Relaxed surfaces of LuRu (Pm-3m)

Miller indices refer to the conventional cell with roughly a = 3.3 Å. A slab's termination, or an adsorbate's site, needn't be the most stable one. Unless it was free, the lattice is the bulk crystal's, which may come from another functional.

A (110) slab (7 Lu and 7 Ru atoms), relaxed in r2SCAN:
14
Lattice="3.3122 0 0 0 4.6841 0 0 0 29.2924" pbc="T T F"
Lu 0 2.342 7.633
Ru 1.656 0 7.712
Ru 1.656 2.342 9.92
Lu 0 0 9.974
Ru 1.656 0 12.3
Lu 0 2.342 12.309
Lu 0 0 14.646
Ru 1.656 2.342 14.646
Ru 1.656 0 16.992
Lu 0 2.342 16.983
Lu 0 0 19.318
Ru 1.656 2.342 19.373
Ru 1.656 0 21.58
Lu 0 2.342 21.659

A (111) slab (16 Lu and 16 Ru atoms), relaxed in r2SCAN:
32
Lattice="4.6841 0 0 0 8.1131 0 0 0 30.5383" pbc="T T F"
Ru 0 0.388 8.112
Lu 0 2.923 8.495
Lu 2.342 6.646 8.536
Ru 2.342 1.167 9.275
Ru 0 5.448 9.542
Lu 2.342 4.027 10.525
Lu 0 8.112 10.634
Ru 0 2.735 11.367
Ru 2.342 6.742 11.405
Lu 2.342 1.363 12.398
Lu 0 5.396 12.412
Ru 2.342 4.063 13.34
Ru 0 0.017 13.382
Lu 0 2.71 14.313
Lu 2.342 6.758 14.313
Ru 2.342 1.355 15.262
Ru 0 5.406 15.276
Lu 0 0.003 16.226
Lu 2.342 4.051 16.225
Ru 0 2.698 17.198
Ru 2.342 6.744 17.156
Lu 2.342 1.365 18.126
Lu 0 5.398 18.14
Ru 0 0.019 19.133
Ru 2.342 4.026 19.171
Lu 2.342 6.762 19.904
Lu 0 2.734 20.013
Ru 2.342 1.313 20.997
Ru 0 5.594 21.263
Lu 0 0.115 22.002
Lu 2.342 3.838 22.044
Ru 2.342 6.373 22.426

A (211) slab (12 Lu and 12 Ru atoms), relaxed in r2SCAN:
24
Lattice="4.6841 0 0 0 5.7369 0 0 0 30.1141" pbc="T T F"
Lu 0 1.993 7.658
Ru 0 4.726 7.87
Ru 2.342 2.864 8.919
Lu 2.342 5.687 8.978
Ru 0 0.944 10.24
Lu 0 3.802 10.377
Lu 2.342 1.891 11.651
Ru 2.342 4.784 11.682
Lu 0 0.007 13.032
Ru 0 2.868 13.031
Ru 2.342 0.955 14.375
Lu 2.342 3.819 14.383
Lu 0 1.918 15.732
Ru 0 4.782 15.739
Ru 2.342 2.869 17.083
Lu 2.342 5.73 17.082
Ru 0 0.953 18.432
Lu 0 3.845 18.463
Lu 2.342 1.935 19.737
Ru 2.342 4.793 19.874
Lu 0 0.05 21.136
Ru 0 2.873 21.195
Ru 2.342 1.011 22.244
Lu 2.342 3.744 22.456

A (221) slab (28 Lu and 28 Ru atoms), relaxed in r2SCAN:
56
Lattice="7.4063 0 0 -2.9625 8.8875 0 0 0 30.6968" pbc="T T F"
Ru 1.38 0.451 7.932
Lu 1.298 3.134 8.224
Lu -0.049 7.141 8.216
Ru 3.516 1.179 8.782
Ru 2.23 5.668 8.874
Lu 3.037 8.452 9.141
Lu 4.542 3.945 9.165
Ru -0.729 2.199 9.809
Ru -2.227 6.685 9.781
Lu 1.479 0.486 10.545
Lu -0.003 4.938 10.522
Ru 2.254 3.232 10.862
Ru 0.777 7.65 10.856
Lu 4.459 1.484 11.45
Lu 2.988 5.934 11.461
Ru 5.166 4.186 11.977
Ru 3.676 8.635 12.01
Lu -0.001 2.473 12.613
Lu -1.482 6.905 12.612
Ru 2.236 0.744 13.174
Ru 0.761 5.19 13.153
Lu 2.974 3.459 13.678
Lu 1.485 7.9 13.679
Ru 5.181 1.728 14.225
Ru 3.7 6.169 14.235
Lu 5.917 4.441 14.798
Lu 4.434 8.884 14.802
Ru 0.743 2.72 15.346
Ru -0.743 7.155 15.351
Lu 2.973 0.991 15.895
Lu 1.49 5.434 15.899
Ru 3.706 3.706 16.462
Ru 2.226 8.147 16.471
Lu 5.922 1.975 17.017
Lu 4.433 6.416 17.019
Ru 0.727 0.244 17.523
Ru -0.761 4.685 17.544
Lu 1.482 2.97 18.085
Lu 0.001 7.402 18.084
Ru 3.73 1.24 18.687
Ru 2.24 5.689 18.72
Lu 4.419 3.941 19.236
Lu 2.948 8.391 19.247
Ru 6.629 2.225 19.841
Ru 5.152 6.643 19.835
Lu 1.483 0.502 20.152
Lu 0.003 4.937 20.175
Ru 2.227 3.19 20.916
Ru 0.729 7.676 20.888
Lu 2.864 5.93 21.532
Lu 4.369 1.423 21.556
Ru 5.176 4.207 21.823
Ru 3.89 8.696 21.915
Lu 0.049 2.734 22.48
Lu -1.298 6.741 22.473
Ru 1.583 0.537 22.764

A (310) slab (30 Lu and 30 Ru atoms), relaxed in r2SCAN:
60
Lattice="6.6244 0 0 0 10.474 0 0 0 29.9036" pbc="T T F"
Lu 6.623 4.236 7.617
Lu 3.311 4.662 7.686
Ru 1.211 8.728 7.719
Ru 5.412 8.728 7.719
Lu 3.311 1.039 8.53
Lu 6.623 0.902 8.607
Ru 1.37 6.428 8.638
Ru 5.252 6.428 8.638
Ru 1.672 3.167 9.454
Ru 4.95 3.167 9.454
Lu 3.311 8.334 9.681
Lu 6.623 8.409 10.077
Ru 1.694 0.034 10.622
Ru 4.928 0.034 10.622
Lu 3.311 5.229 10.773
Lu 6.623 5.174 10.796
Lu 3.311 2.114 11.698
Lu 6.623 2.087 11.714
Ru 1.702 7.291 11.856
Ru 4.92 7.291 11.856
Ru 1.656 4.183 12.834
Ru 4.966 4.183 12.834
Lu 3.311 9.443 12.812
Lu 6.623 9.468 12.927
Ru 1.667 1.078 13.826
Ru 4.955 1.078 13.826
Lu 3.311 6.262 13.901
Lu 6.623 6.28 13.923
Lu 3.311 3.144 14.931
Lu 6.623 3.143 14.926
Ru 1.655 8.38 14.929
Ru 4.967 8.38 14.929
Lu 3.311 0.007 15.934
Lu 6.623 0.024 15.956
Ru 1.643 5.209 16.031
Ru 4.979 5.209 16.031
Lu 3.311 7.293 16.93
Ru 1.654 2.103 17.023
Ru 4.968 2.103 17.023
Lu 6.623 7.317 17.045
Ru 1.608 9.469 18.001
Ru 5.014 9.469 18.001
Lu 3.311 4.2 18.143
Lu 6.623 4.173 18.159
Lu 3.311 1.112 19.061
Lu 6.623 1.057 19.084
Ru 1.616 6.252 19.235
Ru 5.006 6.252 19.235
Lu 3.311 8.352 19.78
Lu 6.623 8.427 20.176
Ru 1.638 3.12 20.403
Ru 4.984 3.12 20.403
Lu 3.311 5.385 21.25
Ru 1.94 10.332 21.219
Ru 4.682 10.332 21.219
Lu 6.623 5.248 21.327
Ru 2.099 8.032 22.138
Ru 4.523 8.032 22.138
Lu 6.623 1.625 22.171
Lu 3.311 2.051 22.24
